Relaxed structures from a DFT study of amorphous PdAl; melt-quenched

They can include metastable forms, forms that only their symmetry keeps from distorting, and reference structures, such as a clean host or a free molecule. Many lattices were held, and may come from another functional. Learned potentials proposed many of the starting structures, and made any amorphous part.

A cell of the glass (70 Al and 70 Pd atoms), relaxed in PBEsol with its volume free:
140
Lattice="12.7548 0 0 0 12.7548 0 0 0 12.7548" pbc="T T T"
Pd 9.73 4.264 0.027
Al 1.541 4.576 0.298
Pd 5.361 4.03 0.435
Al 5.305 6.651 0.39
Pd 1.486 7.684 0.543
Al 4.95 1.114 0.583
Pd 9.746 1.427 0.745
Pd 9.801 7.397 0.721
Al 2.142 12.716 0.72
Pd 12.07 5.731 0.758
Al 11.868 3.057 0.865
Al 7.654 2.958 1.199
Pd 7.562 5.616 1.16
Pd 7.62 10.696 1.238
Pd 2.958 2.319 1.314
Al 7.378 8.222 1.278
Pd 12.005 9.232 1.547
Pd 10.292 11.583 1.514
Al 5.06 10.466 1.659
Pd 3.318 5.707 1.772
Pd 2.285 10.406 1.877
Pd 0.24 1.213 2.137
Al 3.236 8.2 2.347
Al 12.656 11.497 2.347
Al 6.566 12.73 2.322
Al 9.936 5.557 2.395
Al 9.603 9.237 2.465
Al 0.893 6.457 2.635
Pd 0.816 3.991 2.66
Pd 4.109 12.693 2.699
Pd 5.594 2.403 2.843
Al 5.685 4.98 2.752
Pd 5.494 7.503 2.817
Pd 10.771 3.336 3.076
Al 10.704 0.775 3.178
Pd 8.337 1.448 3.226
Al 3.363 3.619 3.273
Pd 8.255 7.217 3.339
Al 0.771 9.155 3.532
Pd 7.965 4.238 3.555
Pd 11.333 7.504 3.61
Al 8.664 11.572 3.631
Pd 4.33 10.168 3.95
Al 6.892 9.425 4
Al 2.093 11.752 3.958
Pd 2.169 1.515 4.09
Pd 11.027 10.434 4.141
Al 3.555 6.215 4.331
Al 12.033 5.224 4.563
Al 12.699 2.581 4.68
Pd 12.486 12.734 4.718
Pd 6.372 12.336 4.776
Al 4.462 1.425 5.021
Al 6.933 2.451 5.043
Al 6.819 6.103 5.066
Pd 1.1 7.089 5.08
Al 9.529 2.982 5.223
Pd 1.935 4.17 5.192
Pd 4.922 4.178 5.216
Pd 9.641 5.783 5.24
Al 9.393 8.406 5.159
Pd 9.485 0.245 5.539
Pd 5.252 8.034 5.478
Al 2.898 8.777 5.466
Al 12.027 8.802 5.736
Pd 1.048 10.52 5.921
Pd 3.558 12.068 5.91
Pd 8.193 10.513 6.141
Al 1.485 0.649 6.338
Al 5.548 10.446 6.292
Al 11.31 11.352 6.496
Al 11.432 1.314 6.725
Pd 11.24 3.975 6.695
Pd 7.627 4.381 6.666
Pd 3.272 6.264 6.843
Al 7.244 0.433 6.954
Al 0.869 5.29 7.016
Pd 11.649 6.817 6.985
Pd 7.714 7.636 6.957
Al 3.233 3.247 7.142
Pd 5.65 2.383 7.207
Pd 9.085 2.206 7.637
Pd 0.742 2.706 7.554
Al 5.398 5.094 7.648
Al 1.336 8.092 7.714
Pd 3.382 9.932 7.669
Al 9.508 5.779 7.799
Al 9.555 9.127 7.788
Al 5.274 7.976 7.874
Al 9.5 12.454 8.08
Pd 11.953 9.589 8.163
Pd 5.195 12.316 8.187
Al 1.11 11.149 8.362
Pd 2.54 0.42 8.516
Al 7.256 10.913 8.539
Al 11.275 2.747 8.906
Pd 11.774 12.533 9.003
Al 7.269 3.213 9.099
Pd 12.506 5.125 9.162
Al 2.61 5.353 9.185
Pd 7.323 5.837 9.164
Pd 3.294 7.698 9.339
Al 4.761 1.739 9.418
Al 11.73 7.455 9.41
Al 7.528 8.381 9.451
Pd 7.646 0.543 9.576
Pd 2.6 2.981 9.577
Pd 5.315 9.758 9.786
Al 0.694 1.483 9.881
Pd 9.604 4.24 9.857
Al 3.24 11.168 9.882
Pd 5.106 4.257 10.057
Pd 1.201 9.229 10.171
Pd 9.805 8.838 10.26
Al 5.38 6.853 10.423
Al 11.77 10.472 10.593
Al 5.636 12.193 10.83
Al 9.851 12.414 10.87
Al 0.963 6.566 11.015
Pd 7.851 10.806 10.995
Pd 1.073 11.984 11
Pd 11.226 1.833 11.195
Al 9.84 6.369 11.174
Pd 3.456 0.728 11.327
Al 8.779 2.295 11.262
Al 11.935 4.279 11.328
Pd 6.275 2.021 11.49
Al 7.269 4.713 11.536
Pd 3.326 5.904 11.658
Pd 7.529 7.353 11.698
Al 3.309 8.488 11.712
Al 3.538 3.228 11.795
Pd 11.896 8.121 11.829
Al 6.029 9.497 12.131
Pd 1.02 2.125 12.23
Pd 3.768 10.847 12.278
Al 9.756 9.838 12.529
Al 7.718 0.113 12.615
Al 0.919 10.068 12.583
Al 12.04 0.04 12.734

A cell of the glass (70 Al and 70 Pd atoms), relaxed in PBEsol with its volume free:
140
Lattice="12.751 0 0 0 12.751 0 0 0 12.751" pbc="T T T"
Pd 0.474 5.561 0.014
Pd 4.338 2.221 0.139
Pd 7.168 3.128 0.156
Al 12.168 7.82 0.335
Pd 1.475 10.234 0.319
Al 8.787 10.723 0.285
Al 8.042 5.541 0.383
Pd 4.014 8.517 0.516
Pd 11.261 10.22 0.51
Pd 6.275 11.203 0.506
Al 12.437 3.318 0.585
Al 9.527 8.045 0.644
Pd 7.17 8.569 0.605
Al 0.048 12.27 0.635
Al 6.333 0.885 0.941
Pd 10.987 1.14 0.856
Al 2.229 1.281 1.078
Pd 5.063 4.645 1.108
Pd 2.261 4 1.508
Al 10.764 5.72 1.68
Al 1.794 7.453 1.722
Al 8.812 2.119 1.797
Al 5.781 6.932 1.896
Pd 4.177 12.576 1.927
Al 2.944 10.116 2.311
Pd 8.33 12.15 2.268
Al 5.541 9.627 2.379
Al 0.11 9.849 2.42
Al 7.003 4.251 2.546
Al 4.418 2.55 2.585
Pd 10.879 3.436 2.605
Pd 8.358 6.661 2.63
Al 10.825 11.761 2.563
Pd 1.455 12.056 2.624
Pd 10.785 8.364 2.723
Al 8.297 9.505 2.827
Al 3.885 5.421 3.044
Al 12.437 1.32 3.084
Al 0.438 3.938 3.296
Pd 3.743 7.972 3.327
Pd 6.977 1.754 3.499
Pd 2.087 1.927 3.478
Al 6.192 12.137 3.459
Pd 9.995 1.097 3.788
Pd 1.638 5.989 3.877
Pd 11.165 5.756 4.232
Al 12.697 7.725 4.239
Pd 6.495 8.128 4.236
Pd 8.658 3.919 4.274
Pd 4.28 10.873 4.268
Pd 1.566 9.811 4.465
Pd 4.395 0.976 4.58
Pd 5.346 3.782 4.58
Al 11.379 9.966 4.716
Al 9.028 11.648 4.73
Al 9.324 7.777 4.774
Pd 12.375 12.241 4.824
Al 7.055 5.803 4.984
Al 2.211 12.501 4.961
Al 2.738 3.833 5.056
Al 10.901 3.348 5.256
Pd 4.133 6.095 5.413
Al 8.372 1.786 5.639
Pd 0.412 2.264 5.643
Al 6.361 10.02 5.794
Al 0.362 5.005 5.875
Pd 6.843 12.446 5.854
Al 2.002 7.46 5.988
Pd 4.043 8.912 6.061
Al 5.687 1.936 6.351
Pd 9.322 5.534 6.417
Pd 10.641 1.049 6.492
Pd 0.007 8.968 6.62
Pd 9.867 9.874 6.605
Pd 7.113 3.917 6.732
Al 11.191 7.023 6.693
Al 3.061 1.705 6.815
Pd 7.851 7.949 6.763
Al 2.149 10.386 6.812
Pd 4.21 11.979 6.909
Al 5.599 7.208 7.03
Pd 1.234 0.09 7.317
Al 4.353 4.421 7.278
Al 11.744 11.551 7.293
Al 8.891 12.111 7.405
Pd 1.793 3.706 7.637
Pd 11.49 4.412 7.759
Al 9.306 3.188 7.865
Pd 0.569 6.404 8.032
Pd 3.371 6.953 8.048
Pd 7.396 1.325 8.092
Al 12.181 2.107 8.122
Pd 6.96 10.595 8.154
Al 7.776 5.927 8.357
Al 4.537 9.68 8.447
Al 11.526 8.837 8.74
Al 4.978 0.848 8.789
Al 8.776 8.93 8.831
Pd 0.724 10.551 8.901
Al 2.944 11.871 9.009
Al 6.436 3.363 9.066
Pd 10.151 6.695 9.071
Pd 9.822 1.007 9.228
Al 1.614 8.301 9.16
Pd 5.386 5.539 9.305
Pd 6.341 8.067 9.335
Pd 10.175 10.965 9.267
Al 1.678 1.683 9.427
Pd 3.837 3.121 9.576
Al 2.365 5.271 9.629
Pd 12.311 0.116 9.66
Al 7.716 12.394 10.037
Al 10.456 4.383 10.123
Pd 0.248 3.818 10.183
Pd 5.276 11.532 10.296
Al 12.487 6.516 10.477
Al 3.948 7.45 10.47
Pd 3.034 9.868 10.612
Al 8.454 2.453 10.706
Pd 7.947 4.915 10.666
Pd 6.137 1.491 10.871
Pd 7.812 10.078 10.879
Pd 3.332 0.672 10.992
Al 11.192 1.969 11.105
Al 8.16 7.414 11.059
Pd 10.346 8.803 11.051
Al 12.731 9.618 11.1
Al 1.374 11.894 11.095
Al 5.318 4.117 11.418
Al 5.566 9.331 11.478
Al 10.636 12.024 11.459
Al 2.29 3.419 11.763
Pd 1.695 7.747 11.766
Pd 0.709 1.463 11.875
Pd 5.81 6.612 11.941
Pd 10.417 6.163 11.952
Pd 8.517 0.512 12.338
Al 3.836 11.372 12.531
Pd 9.892 3.565 12.608
Al 3.234 5.909 12.676

A cell of the glass (70 Al and 70 Pd atoms), relaxed in PBEsol with its volume free:
140
Lattice="12.7745 0 0 0 12.7745 0 0 0 12.7745" pbc="T T T"
Al 6.574 3.481 0.143
Pd 2.006 8.633 0.248
Pd 10.663 6.394 0.254
Pd 7.443 8.578 0.302
Al 5.509 0.5 0.37
Pd 2.348 0.604 0.559
Al 1.325 11.072 0.551
Pd 11.657 3.729 0.654
Pd 4.737 8.052 0.716
Al 12.171 8.512 0.706
Pd 4.176 2.724 0.765
Pd 7.937 5.723 0.849
Pd 3.888 10.822 0.864
Pd 5.156 5.302 1.044
Pd 11.629 11.077 0.989
Pd 10.583 0.969 1.223
Pd 8.726 2.99 1.31
Pd 7.858 0.139 1.358
Al 9.056 10.678 1.407
Al 6.338 10.645 1.495
Al 9.516 8.004 1.718
Pd 2.303 4.672 1.902
Al 1.366 7.03 2.143
Al 12.601 2.11 2.228
Al 9.995 4.972 2.184
Pd 4.237 0.305 2.53
Al 6.372 7.198 2.465
Al 2.529 2.091 2.574
Pd 6.324 2.267 2.579
Al 3.303 8.937 2.558
Pd 0.563 12.607 2.579
Pd 0.733 9.462 2.66
Al 12.636 4.853 2.788
Al 4.544 4.023 3.165
Pd 4.001 6.614 3.216
Pd 11.628 7.139 3.161
Pd 7.704 9.256 3.158
Pd 10.673 9.797 3.234
Al 2.586 11.4 3.169
Al 10.986 12.308 3.195
Al 8.806 1.526 3.313
Al 7.435 4.385 3.272
Al 6.408 12.651 3.417
Pd 8.593 6.592 3.499
Pd 10.807 3.055 3.691
Pd 5.118 10.56 3.714
Pd 8.624 11.789 3.809
Pd 0.999 3.131 4.266
Al 2.23 5.296 4.354
Al 4.63 1.636 4.63
Pd 2.321 0.62 4.726
Al 10.414 5.459 4.813
Al 4.878 8.284 4.822
Al 0.664 8.147 4.866
Al 9.653 8.339 4.891
Pd 2.771 9.748 4.921
Pd 12.757 10.874 4.923
Al 12.637 0.768 4.97
Pd 6.512 2.997 5.348
Al 5.488 5.669 5.262
Pd 10.235 0.861 5.454
Al 7.233 10.484 5.524
Al 10.222 11.064 5.477
Pd 0.053 5.694 5.554
Al 7.572 0.599 5.677
Al 9.055 3.063 5.715
Pd 3.719 3.775 5.713
Pd 7.221 7.954 5.66
Al 4.106 11.903 5.754
Pd 7.943 5.288 5.85
Pd 2.776 7.084 5.883
Al 11.858 3.155 6.031
Al 1.723 2.436 6.633
Pd 5.065 9.882 6.681
Al 1.405 11.946 6.672
Al 11.767 9.31 6.817
Pd 3.912 1.308 7.12
Pd 1.419 9.408 7.14
Pd 9.312 9.445 7.126
Pd 10.467 4.839 7.19
Al 2.081 5.062 7.189
Pd 5.124 7.186 7.33
Al 9.013 6.901 7.402
Pd 6.113 12.358 7.419
Pd 12.535 1.215 7.546
Pd 5.628 4.513 7.634
Pd 8.584 1.436 7.714
Pd 11.105 11.714 7.709
Al 8.444 11.604 7.942
Al 12.255 6.438 7.954
Al 6.987 8.779 8.029
Al 6.21 2.071 8.129
Al 8.142 4.24 8.096
Pd 0.059 3.979 8.378
Pd 3.241 11.458 8.424
Al 3.597 8.955 8.457
Pd 2.037 7.029 8.622
Al 2.034 0.87 8.81
Al 10.579 2.647 8.813
Al 3.806 3.156 8.861
Pd 12.351 8.568 9.099
Al 0.724 10.831 9.076
Al 4.281 5.972 9.345
Pd 7.126 6.51 9.374
Pd 9.591 8.052 9.484
Pd 5.718 10.327 9.474
Pd 9.922 5.274 9.845
Al 10.569 10.356 9.751
Al 11.985 0.261 9.863
Al 6.698 12.732 9.874
Pd 9.402 12.757 9.918
Pd 8.332 2.801 10.109
Al 6.308 4.279 10.13
Al 1.714 4.967 10.173
Pd 0.808 2.323 10.534
Al 7.794 9.291 10.562
Al 1.291 7.82 10.823
Pd 3.884 8.015 10.793
Al 11.975 4.281 10.942
Al 11.486 7.14 10.878
Pd 1.521 12.404 10.891
Pd 5.745 2.004 10.994
Al 2.822 10.302 11.042
Pd 3.902 4.196 11.201
Pd 4.487 12.195 11.168
Al 3.257 1.641 11.256
Pd 10.783 1.966 11.354
Pd 12.738 10.07 11.406
Al 8.672 6.844 11.479
Al 5.974 6.6 11.771
Al 5.406 9.788 11.852
Pd 7.491 11.369 11.891
Al 8.291 1.24 11.994
Al 9.374 4.158 12.011
Al 10.203 11.952 12.041
Pd 10.039 9.236 12.134
Pd 0.61 5.923 12.493
Al 12.678 0.677 12.591
Al 3.117 6.205 12.648
Al 1.55 3.318 12.742
